Relaxed crystal structures

HfSnCl6 (P-31c), relaxed in r2SCAN+rVV10:
{"group": "P-31c", "cell": {"a": 6.442, "c": 12.061}, "sites": [["Hf", "2c", "1/3", "2/3", 0.25], ["Sn", "2b", 0, 0, 0], ["Cl", "12i", 0.0111, 0.3652, 0.1335]]}

LaAcCl6 (P-6), relaxed in r2SCAN+rVV10:
{"group": "P-6", "cell": {"a": 7.544, "c": 4.46}, "sites": [["Ac", "1d", "1/3", "2/3", 0.5], ["La", "1e", "2/3", "1/3", 0], ["Cl", "3k", 0.3904, 0.2982, 0.5], ["Cl", "3j", 0.6179, 0.6975, 0]]}

LuAcCl6 (P-6), relaxed in r2SCAN+rVV10:
{"group": "P-6", "cell": {"a": 7.434, "c": 4.267}, "sites": [["Ac", "1d", "1/3", "2/3", 0.5], ["Lu", "1e", "2/3", "1/3", 0], ["Cl", "3k", 0.4016, 0.2994, 0.5], ["Cl", "3j", 0.6264, 0.6917, 0]]}

LuAcCl6 (Pmma), relaxed in r2SCAN+rVV10:
{"group": "Pmma", "cell": {"a": 8.708, "b": 4.008, "c": 11.545}, "sites": [["Ac", "2e", 0.25, 0, 0.2486], ["Lu", "2f", 0.25, 0.5, 0.7394], ["Cl", "2e", 0.25, 0, 0.585], ["Cl", "2f", 0.25, 0.5, 0.0705], ["Cl", "4i", 0.5769, 0, 0.1526], ["Cl", "4j", 0.5482, 0.5, 0.6397]]}

LaAcCl6 (Pmma), relaxed in r2SCAN+rVV10:
{"group": "Pmma", "cell": {"a": 8.852, "b": 4.403, "c": 10.573}, "sites": [["Ac", "2e", 0.25, 0, 0.2549], ["La", "2f", 0.25, 0.5, 0.7567], ["Cl", "2e", 0.25, 0, 0.5657], ["Cl", "2f", 0.25, 0.5, 0.0588], ["Cl", "4i", 0.5666, 0, 0.1446], ["Cl", "4j", 0.5564, 0.5, 0.6451]]}

LaAcCl6 (P-3), relaxed in r2SCAN+rVV10:
{"group": "P-3", "cell": {"a": 7.535, "c": 8.925}, "sites": [["La", "2d", "1/3", "2/3", 0.1231], ["Ac", "2d", "1/3", "2/3", 0.6265], ["Cl", "6g", 0.3868, 0.3039, 0.12], ["Cl", "6g", 0.3853, 0.2953, 0.6303]]}

PbHfCl6 (P-31c), relaxed in r2SCAN+rVV10:
{"group": "P-31c", "cell": {"a": 6.459, "c": 12.066}, "sites": [["Pb", "2c", "1/3", "2/3", 0.25], ["Hf", "2b", 0, 0, 0], ["Cl", "12i", 0.9646, 0.2927, 0.1159]]}

CsPaCl6 (P-31c), relaxed in r2SCAN+rVV10:
{"group": "P-31c", "cell": {"a": 7.033, "c": 12.861}, "sites": [["Cs", "2c", "1/3", "2/3", 0.25], ["Pa", "2b", 0, 0, 0], ["Cl", "12i", 0.8956, 0.2304, 0.1139]]}

LaAcCl6 (P21/m), relaxed in r2SCAN+rVV10:
{"group": "P2_1/m", "cell": {"a": 15.085, "b": 4.463, "c": 7.531, "beta": 119.96}, "sites": [["La", "2e", 0.9201, 0.25, 0.6696], ["Ac", "2e", 0.4131, 0.25, 0.6635], ["Cl", "2e", 0.9432, 0.25, 0.3018], ["Cl", "2e", 0.443, 0.25, 0.2979], ["Cl", "2e", 0.0967, 0.25, 0.0856], ["Cl", "2e", 0.6032, 0.25, 0.0858], ["Cl", "2e", 0.2005, 0.25, 0.6053], ["Cl", "2e", 0.7136, 0.25, 0.6226]]}

LaAcCl6 (P-1), relaxed in r2SCAN+rVV10:
{"group": "P-1", "cell": {"a": 8.759, "b": 7.544, "c": 8.914, "alpha": 89.97, "beta": 59.48, "gamma": 115.48}, "sites": [["La", "2i", 0.3332, 0.667, 0.9591], ["Ac", "2i", 0.3336, 0.6662, 0.4577], ["Cl", "2i", 0.3871, 0.3043, 0.936], ["Cl", "2i", 0.3852, 0.2951, 0.4271], ["Cl", "2i", 0.6999, 0.0858, 0.7815], ["Cl", "2i", 0.7004, 0.0874, 0.2685], ["Cl", "2i", 0.9131, 0.6135, 0.6741], ["Cl", "2i", 0.9137, 0.6135, 0.1626]]}
